Relaxed structures from a DFT study of Sn on Al's site at the inversion domain boundary of the type IDB* on (10-10) in AlN (P63mc)

They can include metastable forms and reference structures, such as a clean host or a free molecule. Learned potentials proposed many of the starting structures, and made any amorphous part.

A guest at one site (Al167N168Sn, charge +1), relaxed in r2SCAN:
336
Lattice="9.3213 0 0 0 9.9579 0 0 0 37.7299" pbc="T T T"
N 6.214 3.053 0.842
Al 3.108 4.953 0.841
Al 6.214 4.953 0.836
Al 9.32 4.953 0.841
Al 0 9.929 0.846
Al 3.107 9.929 0.846
Al 6.214 9.929 0.844
N 0 3.052 0.854
N 3.107 3.052 0.854
N 0 8.031 0.857
N 3.106 8.031 0.857
N 6.214 8.031 0.855
Al 1.553 2.462 1.732
Al 4.666 2.46 1.722
Al 7.761 2.46 1.722
N 4.662 5.543 1.746
N 7.765 5.543 1.746
Al 1.553 7.44 1.738
Al 4.662 7.442 1.738
Al 7.766 7.442 1.738
N 1.553 0.564 1.759
N 4.66 0.561 1.755
N 7.768 0.561 1.755
N 1.553 5.539 1.75
N 4.673 3.053 3.523
N 7.755 3.053 3.523
Al 1.553 4.955 3.531
Al 4.667 4.955 3.525
Al 7.761 4.955 3.525
N 1.553 8.032 3.546
N 4.663 8.031 3.547
N 7.765 8.031 3.547
Al 1.553 9.927 3.539
Al 4.666 9.927 3.537
Al 7.762 9.927 3.537
N 1.553 3.047 3.553
N 6.214 0.561 4.45
Al 3.133 2.447 4.375
Al 9.295 2.447 4.375
Al 6.214 2.457 4.42
N 3.11 5.548 4.426
N 6.214 5.536 4.445
N 9.318 5.548 4.426
Al 3.109 7.44 4.418
Al 6.214 7.435 4.433
Al 9.319 7.44 4.418
N 0 0.556 4.459
N 3.106 0.556 4.459
N 3.234 3.109 6.161
N 6.214 3.056 6.227
N 9.194 3.109 6.161
Al 6.214 4.949 6.24
Al 3.147 5.01 6.215
Al 9.281 5.01 6.215
N -0.001 8.001 6.24
N 3.107 8.001 6.24
N 6.214 8.035 6.238
Al 3.127 9.882 6.24
Al 6.214 9.918 6.241
Al 9.301 9.882 6.24
N 4.657 0.541 7.12
N 7.771 0.541 7.12
Al 4.709 2.454 7.118
Al 7.719 2.454 7.118
Sn 1.553 2.554 7.119
N 1.553 5.464 7.119
N 4.674 5.535 7.122
N 7.754 5.535 7.122
Al 1.553 7.427 7.115
Al 4.673 7.447 7.121
Al 7.755 7.447 7.121
N 1.553 0.458 7.153
Al 4.66 0.626 9.013
Al 7.768 0.626 9.013
N 4.655 2.554 8.993
N 7.773 2.554 8.993
Al 1.553 5.62 9.022
Al 4.666 5.62 9.007
Al 7.762 5.62 9.007
N 1.553 7.533 8.99
N 4.664 7.539 8.997
N 7.764 7.539 8.997
Al 1.553 0.561 9.064
N 1.553 2.508 9.142
N 3.12 0.033 9.891
N 9.308 0.033 9.891
N 6.214 0.052 9.874
Al 3.144 3.145 9.928
Al 6.214 3.137 9.876
Al 9.284 3.145 9.928
N 3.109 5.026 9.873
N 6.214 5.025 9.872
N 9.319 5.026 9.873
Al 3.116 8.101 9.88
Al 6.214 8.119 9.877
Al 9.312 8.101 9.88
Al 3.113 0.639 11.699
Al 6.214 0.644 11.686
Al 9.315 0.639 11.699
N 3.115 2.537 11.691
N 6.214 2.543 11.665
N 9.312 2.537 11.691
Al 3.108 5.624 11.69
Al 6.214 5.625 11.682
Al 9.32 5.624 11.69
N 0 7.518 11.668
N 3.107 7.518 11.668
N 6.214 7.521 11.664
N 4.665 0.049 12.57
N 7.763 0.049 12.57
N 1.553 0.05 12.567
Al 1.553 3.128 12.587
Al 4.669 3.13 12.589
Al 7.759 3.13 12.589
N 1.553 5.027 12.563
N 4.662 5.03 12.564
N 7.766 5.03 12.564
Al 1.553 8.107 12.576
Al 4.663 8.107 12.576
Al 7.765 8.107 12.576
Al 1.553 0.64 14.375
Al 4.663 0.639 14.376
Al 7.765 0.639 14.376
N 1.553 2.539 14.365
N 4.664 2.539 14.366
N 7.764 2.539 14.366
Al 1.553 5.619 14.372
Al 4.661 5.62 14.372
Al 7.767 5.62 14.372
N 1.553 7.518 14.358
N 4.661 7.519 14.358
N 7.767 7.519 14.358
N -0.001 0.05 15.256
N 3.107 0.05 15.256
N 6.214 0.049 15.259
Al 3.108 3.13 15.269
Al 6.214 3.13 15.273
Al 9.32 3.13 15.269
N -0.001 5.029 15.254
N 3.107 5.029 15.254
N 6.214 5.03 15.256
Al -0.001 8.108 15.265
Al 3.107 8.108 15.265
Al 6.214 8.108 15.266
N 0 7.519 17.048
N 3.107 7.519 17.048
N 6.214 7.519 17.049
Al 0 0.641 17.059
Al 3.107 0.641 17.059
Al 6.214 0.64 17.061
N -0.001 2.54 17.051
N 3.107 2.54 17.051
N 6.214 2.54 17.054
Al 0 5.62 17.058
Al 3.107 5.62 17.058
Al 6.214 5.62 17.059
N 1.553 0.051 17.944
N 4.66 0.051 17.945
N 7.768 0.051 17.945
N 1.553 5.03 17.943
N 4.66 5.03 17.944
N 7.768 5.03 17.944
Al 1.553 3.131 17.953
Al 4.66 3.131 17.955
Al 7.768 3.131 17.955
Al 1.553 8.11 17.952
Al 4.66 8.11 17.952
Al 7.768 8.11 17.952
Al 1.553 0.642 19.744
Al 4.66 0.642 19.745
Al 7.768 0.642 19.745
N 1.553 2.542 19.738
N 4.66 2.542 19.739
N 7.768 2.542 19.739
Al 1.553 5.622 19.744
Al 4.66 5.622 19.744
Al 7.768 5.622 19.744
N 1.553 7.521 19.737
N 4.66 7.521 19.738
N 7.768 7.521 19.738
N 0 0.053 20.633
N 3.107 0.053 20.633
N 6.214 0.053 20.633
Al 0 3.133 20.638
Al 3.107 3.133 20.638
Al 6.214 3.133 20.638
N 0 5.032 20.632
N 3.107 5.032 20.632
N 6.214 5.032 20.632
Al 0 8.112 20.637
Al 3.107 8.112 20.637
Al 6.214 8.112 20.637
Al 0 0.644 22.431
Al 3.107 0.644 22.431
Al 6.214 0.644 22.431
N 0 2.545 22.427
N 3.107 2.545 22.427
N 6.214 2.545 22.427
Al 0 5.623 22.431
Al 3.107 5.623 22.431
Al 6.214 5.623 22.431
N 0 7.524 22.426
N 3.107 7.524 22.426
N 6.214 7.524 22.426
N 1.553 0.057 23.321
N 4.66 0.057 23.321
N 7.768 0.057 23.321
Al 1.553 3.139 23.319
Al 4.66 3.139 23.319
Al 7.768 3.139 23.319
N 1.553 5.036 23.32
N 4.66 5.036 23.32
N 7.768 5.036 23.32
Al 1.553 8.118 23.318
Al 4.66 8.118 23.318
Al 7.768 8.118 23.318
Al 1.553 0.653 25.121
Al 4.66 0.653 25.121
Al 7.767 0.653 25.121
N 1.553 2.542 25.112
N 4.66 2.542 25.112
N 7.767 2.542 25.112
Al 1.553 5.632 25.121
Al 4.66 5.632 25.121
Al 7.767 5.632 25.121
N 1.553 7.521 25.112
N 4.66 7.521 25.112
N 7.767 7.521 25.112
N 0 0.07 25.982
N 3.107 0.07 25.982
N 6.214 0.07 25.982
Al 0 3.129 25.978
Al 3.107 3.129 25.978
Al 6.214 3.129 25.978
N 0 5.049 25.982
N 3.107 5.049 25.982
N 6.214 5.049 25.982
Al 0 8.108 25.978
Al 3.107 8.108 25.978
Al 6.214 8.108 25.978
N 0 3.035 27.858
N 3.107 3.035 27.858
N 6.214 3.035 27.858
Al 0 4.955 27.86
Al 3.107 4.955 27.86
Al 6.214 4.955 27.86
N 0 8.014 27.858
N 3.107 8.014 27.858
N 6.214 8.014 27.858
Al 0 9.934 27.86
Al 3.107 9.934 27.86
Al 6.214 9.934 27.86
N 1.553 0.563 28.729
N 4.66 0.563 28.729
N 7.767 0.563 28.729
Al 1.553 2.452 28.717
Al 4.66 2.452 28.717
Al 7.767 2.452 28.717
N 1.553 5.542 28.728
N 4.66 5.542 28.728
N 7.768 5.542 28.728
Al 1.553 7.431 28.717
Al 4.66 7.431 28.717
Al 7.767 7.431 28.717
N 1.553 3.047 30.519
N 4.66 3.047 30.52
N 7.768 3.047 30.52
Al 1.553 4.944 30.519
Al 4.66 4.944 30.519
Al 7.768 4.944 30.519
N 1.553 8.026 30.52
N 4.66 8.026 30.52
N 7.768 8.026 30.52
Al 1.553 9.923 30.52
Al 4.66 9.923 30.52
Al 7.768 9.923 30.52
N 0 0.559 31.414
N 3.107 0.559 31.414
N 6.214 0.559 31.414
Al 0 2.46 31.407
Al 3.107 2.46 31.407
Al 6.214 2.46 31.407
N 0 5.538 31.413
N 3.107 5.538 31.413
N 6.214 5.538 31.414
Al 0 7.439 31.407
Al 3.107 7.439 31.407
Al 6.214 7.439 31.408
N 0 3.05 33.207
N 3.106 3.05 33.207
N 6.214 3.05 33.207
Al 0 4.949 33.2
Al 3.107 4.949 33.2
Al 6.214 4.949 33.2
N 0 8.029 33.208
N 3.107 8.029 33.208
N 6.214 8.029 33.208
Al 0 9.928 33.201
Al 3.107 9.928 33.201
Al 6.214 9.928 33.201
N 1.553 0.561 34.104
N 4.66 0.561 34.103
N 7.768 0.561 34.103
Al 1.553 2.461 34.093
Al 4.66 2.461 34.092
Al 7.768 2.461 34.092
N 1.553 5.54 34.102
N 4.66 5.541 34.101
N 7.768 5.541 34.101
Al 1.553 7.44 34.095
Al 4.66 7.44 34.094
Al 7.768 7.44 34.094
N 1.553 3.052 35.895
N 4.659 3.052 35.893
N 7.769 3.052 35.893
Al 1.553 4.951 35.885
Al 4.66 4.951 35.884
Al 7.768 4.951 35.884
N 1.553 8.031 35.897
N 4.66 8.031 35.897
N 7.768 8.031 35.897
Al 1.553 9.929 35.887
Al 4.66 9.929 35.887
Al 7.768 9.929 35.887
N 0 0.562 36.794
N 3.107 0.562 36.794
N 6.214 0.562 36.792
Al 0 2.461 36.778
Al 3.106 2.461 36.778
Al 6.214 2.461 36.772
N 0 5.541 36.791
N 3.107 5.541 36.791
N 6.214 5.543 36.787
Al 0 7.441 36.781
Al 3.107 7.441 36.781
Al 6.214 7.441 36.779

A guest at one site (Al167N168Sn, charge +1), relaxed in r2SCAN:
336
Lattice="9.3213 0 0 0 9.9579 0 0 0 37.7299" pbc="T T T"
Al 0 4.937 0.845
Al 3.109 4.938 0.844
Al 6.211 4.938 0.844
Al 0 9.917 0.832
Al 3.114 9.916 0.831
Al 6.206 9.916 0.831
N 0 3.037 0.857
N 3.11 3.04 0.853
N 6.211 3.04 0.853
N 0 8.017 0.856
N 3.109 8.017 0.856
N 6.212 8.017 0.856
N 1.56 0.549 1.731
N 7.76 0.549 1.731
Al 1.558 2.45 1.731
Al 4.66 2.449 1.74
Al 7.762 2.45 1.731
Al 1.555 7.423 1.732
Al 4.66 7.424 1.742
Al 7.765 7.423 1.732
N 4.66 0.548 1.753
N 1.554 5.527 1.754
N 4.66 5.526 1.757
N 7.766 5.527 1.754
N 1.566 3.037 3.54
N 4.66 3.031 3.549
N 7.755 3.037 3.54
Al 1.567 4.931 3.534
Al 4.66 4.934 3.541
Al 7.753 4.931 3.534
N 1.549 8.011 3.549
N 7.771 8.011 3.549
Al 1.585 9.907 3.492
Al 4.66 9.915 3.535
Al 7.735 9.907 3.492
N 4.66 8.017 3.55
N 0 0.589 4.32
Al 3.11 2.444 4.438
Al 6.21 2.444 4.438
Al 0 2.499 4.404
N 0 5.485 4.445
Al 0 7.364 4.393
Al 3.11 7.418 4.433
Al 6.211 7.418 4.433
N 3.102 0.539 4.452
N 6.218 0.539 4.452
N 3.108 5.525 4.45
N 6.212 5.525 4.45
N 0 3.002 6.244
N 3.12 3.047 6.236
N 6.201 3.047 6.236
Al 3.122 4.93 6.245
Al 6.198 4.93 6.245
N 0 7.88 6.238
N 3.101 8.017 6.24
N 6.22 8.017 6.24
Al 3.152 9.904 6.246
Al 6.169 9.904 6.246
Al 0 4.912 6.252
Sn 0 9.923 6.255
N 4.66 0.54 7.132
Al 1.584 2.528 7.148
Al 4.66 2.462 7.124
Al 7.737 2.528 7.148
N 1.559 5.466 7.133
N 4.66 5.523 7.124
N 7.762 5.466 7.133
Al 1.589 7.365 7.128
Al 4.66 7.435 7.12
Al 7.732 7.365 7.128
N 1.667 0.592 7.182
N 7.654 0.592 7.182
Al 4.66 0.642 9.023
N 1.555 2.588 9.018
N 4.66 2.562 8.999
N 7.765 2.588 9.018
Al 1.555 5.603 9.029
Al 4.66 5.627 9.015
Al 7.765 5.603 9.029
N 1.555 7.53 8.987
N 4.66 7.549 8.992
N 7.765 7.53 8.987
Al 1.574 0.678 9.07
Al 7.747 0.678 9.07
N 0 0.062 9.863
N 3.114 0.058 9.893
N 6.207 0.058 9.893
Al 0 3.159 9.897
Al 3.119 3.155 9.89
Al 6.202 3.155 9.891
N 0 5.04 9.887
N 3.114 5.04 9.883
N 6.207 5.04 9.883
Al 0 8.118 9.865
Al 3.107 8.123 9.874
Al 6.214 8.123 9.874
Al 0 0.654 11.692
Al 3.113 0.657 11.699
Al 6.208 0.657 11.699
N 0 2.55 11.673
N 3.109 2.554 11.673
N 6.211 2.554 11.673
Al 0 5.642 11.692
Al 3.109 5.638 11.69
Al 6.212 5.638 11.69
N 0 7.539 11.659
N 3.107 7.534 11.664
N 6.214 7.534 11.664
N 1.553 0.063 12.565
N 4.66 0.061 12.575
N 7.767 0.063 12.565
Al 1.554 3.143 12.579
Al 4.66 3.144 12.582
Al 7.766 3.143 12.579
N 1.553 5.044 12.565
N 4.66 5.044 12.568
N 7.767 5.044 12.565
Al 1.554 8.121 12.572
Al 4.66 8.119 12.574
Al 7.767 8.121 12.572
Al 1.553 0.653 14.372
Al 4.66 0.652 14.377
Al 7.768 0.653 14.372
N 1.553 2.552 14.36
N 4.66 2.551 14.363
N 7.767 2.552 14.36
Al 1.553 5.632 14.371
Al 4.66 5.632 14.373
Al 7.767 5.632 14.371
N 1.553 7.531 14.355
N 4.66 7.53 14.358
N 7.768 7.531 14.355
N 0 0.061 15.254
N 3.106 0.061 15.256
N 6.215 0.061 15.256
Al 0 3.141 15.265
Al 3.106 3.141 15.266
Al 6.214 3.141 15.266
N 0 5.041 15.254
N 3.106 5.041 15.255
N 6.214 5.041 15.255
Al 0 8.12 15.262
Al 3.106 8.119 15.263
Al 6.214 8.119 15.263
N 0 2.55 17.048
N 3.107 2.55 17.049
N 6.214 2.55 17.049
N 0 7.529 17.046
N 3.107 7.529 17.047
N 6.214 7.529 17.047
Al 0 0.65 17.057
Al 3.106 0.65 17.058
Al 6.214 0.65 17.058
Al 0 5.63 17.056
Al 3.107 5.63 17.057
Al 6.214 5.63 17.057
N 1.553 0.06 17.943
N 4.66 0.06 17.943
N 7.768 0.06 17.943
N 1.553 5.039 17.943
N 4.66 5.039 17.942
N 7.768 5.039 17.943
Al 1.553 8.119 17.95
Al 4.66 8.119 17.949
Al 7.768 8.119 17.95
Al 1.553 3.14 17.951
Al 4.66 3.14 17.951
Al 7.768 3.14 17.951
Al 1.553 0.65 19.742
Al 4.66 0.65 19.742
Al 7.768 0.65 19.742
N 1.553 2.549 19.737
N 4.66 2.549 19.737
N 7.768 2.549 19.737
Al 1.553 5.629 19.742
Al 4.66 5.629 19.742
Al 7.768 5.629 19.742
N 1.553 7.528 19.736
N 4.66 7.528 19.736
N 7.768 7.528 19.736
N 0 0.06 20.631
N 3.107 0.06 20.631
N 6.214 0.06 20.631
Al 0 3.14 20.636
Al 3.107 3.14 20.635
Al 6.214 3.14 20.635
N 0 5.039 20.631
N 3.107 5.039 20.631
N 6.214 5.039 20.631
Al 0 8.119 20.635
Al 3.107 8.119 20.635
Al 6.214 8.119 20.635
Al 0 0.649 22.429
Al 3.107 0.649 22.428
Al 6.214 0.649 22.428
N 0 2.55 22.425
N 3.107 2.55 22.425
N 6.214 2.55 22.425
Al 0 5.628 22.428
Al 3.107 5.628 22.428
Al 6.214 5.628 22.428
N 0 7.529 22.424
N 3.107 7.529 22.424
N 6.214 7.529 22.424
N 1.553 0.061 23.319
N 4.66 0.061 23.319
N 7.767 0.061 23.319
Al 1.553 3.143 23.316
Al 4.66 3.143 23.316
Al 7.767 3.143 23.316
N 1.553 5.04 23.319
N 4.66 5.04 23.319
N 7.767 5.04 23.319
Al 1.553 8.122 23.316
Al 4.66 8.122 23.316
Al 7.767 8.122 23.316
Al 1.553 0.655 25.119
Al 4.66 0.655 25.119
Al 7.767 0.655 25.119
N 1.553 2.544 25.11
N 4.66 2.544 25.11
N 7.767 2.544 25.11
Al 1.553 5.634 25.119
Al 4.66 5.634 25.119
Al 7.767 5.634 25.119
N 1.553 7.523 25.11
N 4.66 7.523 25.11
N 7.767 7.523 25.11
N 0 0.072 25.981
N 3.107 0.072 25.981
N 6.214 0.072 25.981
Al 0 3.131 25.976
Al 3.107 3.131 25.976
Al 6.214 3.131 25.976
N 0 5.051 25.981
N 3.107 5.051 25.981
N 6.214 5.051 25.981
Al 0 8.11 25.975
Al 3.107 8.11 25.975
Al 6.214 8.11 25.975
N 0 3.035 27.856
N 3.107 3.035 27.857
N 6.214 3.035 27.857
Al 0 4.955 27.858
Al 3.107 4.955 27.858
Al 6.214 4.955 27.858
N 0 8.013 27.856
N 3.107 8.013 27.857
N 6.214 8.013 27.857
Al 0 9.933 27.858
Al 3.107 9.933 27.858
Al 6.214 9.933 27.858
N 1.553 0.562 28.727
N 4.66 0.562 28.727
N 7.767 0.562 28.727
Al 1.553 2.451 28.715
Al 4.66 2.451 28.715
Al 7.767 2.451 28.715
N 1.553 5.541 28.728
N 4.66 5.541 28.728
N 7.767 5.541 28.728
Al 1.553 7.43 28.715
Al 4.66 7.43 28.715
Al 7.767 7.43 28.715
N 1.553 3.044 30.519
N 4.66 3.044 30.519
N 7.767 3.044 30.519
Al 1.553 4.941 30.518
Al 4.66 4.941 30.518
Al 7.767 4.941 30.518
N 1.553 8.023 30.519
N 4.66 8.023 30.519
N 7.767 8.023 30.519
Al 1.553 9.92 30.517
Al 4.66 9.92 30.517
Al 7.768 9.92 30.517
N 0 0.555 31.413
N 3.106 0.555 31.412
N 6.214 0.555 31.412
Al 0 2.455 31.405
Al 3.106 2.455 31.405
Al 6.214 2.455 31.405
N 0 5.534 31.414
N 3.107 5.534 31.414
N 6.214 5.534 31.414
Al 0 7.434 31.406
Al 3.107 7.434 31.405
Al 6.214 7.434 31.405
N 0 3.044 33.207
N 3.106 3.044 33.207
N 6.214 3.044 33.207
Al 0 4.943 33.2
Al 3.106 4.943 33.199
Al 6.214 4.943 33.199
N 0 8.022 33.208
N 3.106 8.022 33.207
N 6.214 8.022 33.207
Al 0 9.921 33.198
Al 3.106 9.921 33.197
Al 6.214 9.921 33.197
N 1.553 0.554 34.1
N 4.66 0.554 34.098
N 7.767 0.554 34.1
Al 1.553 2.453 34.092
Al 4.66 2.453 34.091
Al 7.767 2.453 34.092
N 1.553 5.532 34.103
N 4.66 5.533 34.102
N 7.767 5.532 34.103
Al 1.553 7.432 34.093
Al 4.66 7.432 34.092
Al 7.767 7.432 34.093
N 1.553 3.042 35.896
N 4.66 3.043 35.894
N 7.767 3.042 35.896
Al 1.553 4.941 35.886
Al 4.66 4.941 35.884
Al 7.767 4.941 35.886
N 1.553 8.02 35.897
N 4.66 8.02 35.895
N 7.767 8.02 35.897
Al 1.554 9.92 35.881
Al 4.66 9.919 35.878
Al 7.767 9.92 35.881
N 0 0.552 36.786
N 3.109 0.552 36.785
N 6.211 0.552 36.785
Al 0 2.451 36.778
Al 3.108 2.452 36.777
Al 6.212 2.452 36.777
N 0 5.53 36.794
N 3.107 5.53 36.793
N 6.213 5.53 36.793
Al 0 7.429 36.778
Al 3.108 7.429 36.779
Al 6.213 7.429 36.779

A guest at one site (Al167N168Sn, charge +1), relaxed in r2SCAN:
336
Lattice="9.3213 0 0 0 9.9579 0 0 0 37.7299" pbc="T T T"
N 3.118 3.043 0.836
N 6.201 3.043 0.836
Al 3.112 4.944 0.837
Al 6.207 4.944 0.837
Al 9.32 4.941 0.842
Al 3.112 9.916 0.843
Al 6.207 9.916 0.843
Al 9.32 9.915 0.847
N 9.32 3.035 0.862
N 3.108 8.02 0.857
N 6.211 8.02 0.857
N 9.32 8.02 0.858
Al 1.578 2.442 1.693
Al 4.66 2.45 1.735
Al 7.742 2.442 1.693
N 1.555 5.532 1.741
N 7.764 5.532 1.741
Al 1.555 7.425 1.732
Al 4.66 7.429 1.748
Al 7.764 7.425 1.732
N 1.554 0.547 1.764
N 7.766 0.547 1.764
N 4.66 0.551 1.758
N 4.66 5.528 1.757
N 4.66 3.043 3.54
N 1.663 3.087 3.484
N 7.657 3.087 3.484
Al 4.66 4.946 3.547
Al 1.583 4.999 3.532
Al 7.737 4.999 3.532
N 1.557 7.979 3.549
N 7.762 7.979 3.549
Al 1.587 9.86 3.531
Al 4.66 9.916 3.546
Al 7.732 9.86 3.531
N 4.66 8.021 3.551
N -0.001 0.408 4.457
N 3.101 0.546 4.451
N 6.219 0.546 4.451
Al 3.151 2.439 4.45
Al 6.168 2.439 4.45
Sn -0.001 2.455 4.451
N -0.001 5.489 4.454
N 3.118 5.534 4.459
N 6.202 5.534 4.459
Al -0.001 7.409 4.45
Al 3.119 7.425 4.456
Al 6.2 7.425 4.456
N 3.102 3.045 6.239
N 6.218 3.045 6.239
N 3.108 8.029 6.247
N 6.212 8.029 6.247
Al 3.111 4.942 6.262
Al 6.209 4.942 6.262
Al -0.001 4.995 6.298
N -0.001 7.99 6.254
Al -0.001 9.863 6.31
Al 3.108 9.916 6.265
Al 6.211 9.916 6.265
N -0.001 3.096 6.381
N 1.549 0.546 7.124
N 4.66 0.55 7.12
N 7.771 0.546 7.124
Al 4.66 2.467 7.131
N 1.566 5.526 7.133
N 4.66 5.518 7.125
N 7.753 5.526 7.133
Al 1.567 7.438 7.136
Al 4.66 7.441 7.129
Al 7.753 7.438 7.136
Al 1.586 2.463 7.176
Al 7.733 2.463 7.176
Al 1.554 0.632 9.03
Al 4.66 0.641 9.016
Al 7.766 0.632 9.03
N 1.559 2.554 9.025
N 4.66 2.564 8.999
N 7.76 2.554 9.025
Al 1.557 5.624 9.026
Al 4.66 5.619 9.018
Al 7.763 5.624 9.026
N 1.554 7.545 9.003
N 4.66 7.54 8.998
N 7.766 7.545 9.003
N -0.001 0.051 9.878
N 3.11 0.053 9.876
N 6.21 0.053 9.876
Al -0.001 3.144 9.888
Al 3.113 3.145 9.89
Al 6.207 3.145 9.89
N -0.001 5.033 9.874
N 3.108 5.034 9.879
N 6.211 5.034 9.879
Al -0.001 8.12 9.881
Al 3.11 8.122 9.879
Al 6.21 8.122 9.879
Al -0.001 0.652 11.688
Al 3.108 0.652 11.686
Al 6.212 0.652 11.686
N -0.001 2.549 11.672
N 3.109 2.549 11.673
N 6.211 2.549 11.673
Al -0.001 5.631 11.686
Al 3.107 5.632 11.687
Al 6.212 5.632 11.687
N -0.001 7.527 11.667
N 3.107 7.529 11.667
N 6.213 7.529 11.667
N 1.553 0.059 12.563
N 4.66 0.058 12.565
N 7.766 0.059 12.563
Al 1.554 3.137 12.576
Al 4.66 3.138 12.579
Al 7.766 3.137 12.576
N 1.553 5.038 12.563
N 4.66 5.038 12.565
N 7.767 5.038 12.563
Al 1.553 8.116 12.572
Al 4.66 8.116 12.574
Al 7.766 8.116 12.572
Al 1.553 0.648 14.368
Al 4.66 0.648 14.369
Al 7.767 0.648 14.368
N 1.553 2.547 14.359
N 4.66 2.547 14.361
N 7.767 2.547 14.359
Al 1.553 5.627 14.367
Al 4.66 5.628 14.369
Al 7.767 5.627 14.367
N 1.553 7.526 14.356
N 4.66 7.527 14.358
N 7.767 7.527 14.356
N -0.001 0.058 15.252
N 3.106 0.057 15.253
N 6.214 0.057 15.253
Al -0.001 3.137 15.261
Al 3.106 3.137 15.263
Al 6.214 3.137 15.263
N -0.001 5.037 15.252
N 3.106 5.037 15.253
N 6.214 5.037 15.253
Al -0.001 8.116 15.26
Al 3.106 8.116 15.261
Al 6.214 8.116 15.261
N -0.001 2.547 17.047
N 3.106 2.547 17.047
N 6.214 2.547 17.047
N -0.001 7.526 17.046
N 3.106 7.526 17.046
N 6.213 7.526 17.046
Al -0.001 0.648 17.052
Al 3.106 0.648 17.053
Al 6.213 0.648 17.053
Al -0.001 5.627 17.052
Al 3.106 5.627 17.053
Al 6.214 5.627 17.053
N 1.553 0.058 17.941
N 4.66 0.058 17.941
N 7.767 0.058 17.941
Al 1.553 3.137 17.947
Al 4.66 3.137 17.947
Al 7.767 3.137 17.947
N 1.553 5.037 17.941
N 4.66 5.037 17.941
N 7.767 5.037 17.941
Al 1.553 8.116 17.947
Al 4.66 8.116 17.947
Al 7.767 8.116 17.947
Al 1.553 0.648 19.738
Al 4.66 0.648 19.738
Al 7.767 0.648 19.738
N 1.553 2.548 19.735
N 4.66 2.548 19.735
N 7.767 2.548 19.735
Al 1.553 5.627 19.738
Al 4.66 5.627 19.738
Al 7.767 5.627 19.738
N 1.553 7.527 19.735
N 4.66 7.527 19.735
N 7.767 7.527 19.735
N -0.001 0.059 20.63
N 3.106 0.059 20.629
N 6.213 0.059 20.629
Al -0.001 3.139 20.632
Al 3.106 3.139 20.632
Al 6.213 3.139 20.632
N -0.001 5.038 20.63
N 3.106 5.038 20.629
N 6.213 5.038 20.629
Al -0.001 8.118 20.632
Al 3.106 8.118 20.632
Al 6.213 8.118 20.632
Al -0.001 0.649 22.425
Al 3.106 0.649 22.425
Al 6.213 0.649 22.425
N -0.001 2.55 22.423
N 3.106 2.55 22.423
N 6.213 2.55 22.423
Al -0.001 5.628 22.425
Al 3.106 5.628 22.425
Al 6.213 5.628 22.425
N -0.001 7.529 22.423
N 3.106 7.529 22.423
N 6.213 7.529 22.423
N 1.553 0.062 23.318
N 4.66 0.062 23.318
N 7.767 0.062 23.318
Al 1.553 3.144 23.313
Al 4.66 3.144 23.313
Al 7.767 3.144 23.313
N 1.553 5.041 23.318
N 4.66 5.041 23.318
N 7.767 5.041 23.318
Al 1.553 8.123 23.313
Al 4.66 8.123 23.313
Al 7.767 8.123 23.313
Al 1.553 0.657 25.116
Al 4.66 0.657 25.116
Al 7.767 0.657 25.116
N 1.553 2.546 25.109
N 4.66 2.546 25.109
N 7.767 2.546 25.109
Al 1.553 5.636 25.116
Al 4.66 5.636 25.116
Al 7.767 5.636 25.116
N 1.553 7.525 25.109
N 4.66 7.525 25.109
N 7.767 7.525 25.109
N -0.001 0.074 25.98
N 3.106 0.074 25.98
N 6.213 0.074 25.98
Al -0.001 3.133 25.972
Al 3.106 3.133 25.972
Al 6.213 3.133 25.972
N -0.001 5.053 25.98
N 3.106 5.053 25.98
N 6.213 5.053 25.98
Al -0.001 8.112 25.973
Al 3.106 8.112 25.973
Al 6.213 8.112 25.973
N -0.001 3.037 27.855
N 3.106 3.037 27.855
N 6.213 3.037 27.855
Al -0.001 4.957 27.855
Al 3.106 4.957 27.855
Al 6.213 4.957 27.855
N -0.001 8.016 27.856
N 3.106 8.016 27.856
N 6.213 8.016 27.856
Al -0.001 9.936 27.855
Al 3.106 9.936 27.856
Al 6.213 9.936 27.856
N 1.553 0.564 28.727
N 4.66 0.564 28.727
N 7.767 0.564 28.727
Al 1.552 2.454 28.711
Al 4.66 2.454 28.711
Al 7.767 2.453 28.711
N 1.553 5.543 28.727
N 4.66 5.543 28.727
N 7.767 5.543 28.727
Al 1.553 7.433 28.712
Al 4.66 7.433 28.712
Al 7.767 7.433 28.712
N 1.552 3.047 30.517
N 4.66 3.046 30.518
N 7.767 3.047 30.517
Al 1.552 4.943 30.515
Al 4.66 4.943 30.515
Al 7.767 4.943 30.515
N 1.552 8.025 30.518
N 4.66 8.025 30.519
N 7.767 8.025 30.518
Al 1.552 9.922 30.515
Al 4.66 9.922 30.516
Al 7.767 9.922 30.515
N -0.001 0.557 31.414
N 3.106 0.557 31.413
N 6.214 0.557 31.413
Al 3.106 2.458 31.401
Al 6.214 2.458 31.401
Al 9.32 2.458 31.402
N -0.001 5.536 31.413
N 3.106 5.536 31.412
N 6.214 5.536 31.412
Al -0.001 7.437 31.403
Al 3.106 7.437 31.403
Al 6.214 7.437 31.403
N 3.105 3.046 33.204
N 6.215 3.046 33.204
N 9.32 3.046 33.206
Al 3.106 4.945 33.195
Al 6.214 4.945 33.195
Al 9.32 4.945 33.196
N 3.106 8.025 33.207
N 6.214 8.025 33.207
N 9.32 8.025 33.208
Al 3.106 9.923 33.197
Al 6.214 9.923 33.197
Al 9.32 9.923 33.198
N 1.552 0.556 34.104
N 4.66 0.556 34.101
N 7.767 0.556 34.104
Al 1.552 2.455 34.088
Al 4.66 2.455 34.083
Al 7.767 2.455 34.088
N 1.553 5.535 34.102
N 4.66 5.536 34.098
N 7.767 5.535 34.102
Al 1.553 7.434 34.091
Al 4.66 7.435 34.09
Al 7.767 7.434 34.091
N 1.552 3.044 35.895
N 4.66 3.045 35.883
N 7.767 3.044 35.895
Al 1.553 4.944 35.882
Al 4.66 4.945 35.878
Al 7.766 4.944 35.882
N 1.552 8.022 35.898
N 4.66 8.023 35.895
N 7.767 8.022 35.898
Al 1.552 9.921 35.885
Al 4.66 9.921 35.882
Al 7.767 9.921 35.885
N 3.106 0.553 36.793
N 6.213 0.553 36.793
N 9.32 0.554 36.798
Al 3.112 2.452 36.764
Al 6.208 2.452 36.764
Al 9.32 2.452 36.772
N 3.108 5.534 36.788
N 6.212 5.534 36.788
N 9.32 5.53 36.792
Al 3.108 7.433 36.778
Al 6.212 7.433 36.778
Al 9.32 7.431 36.779
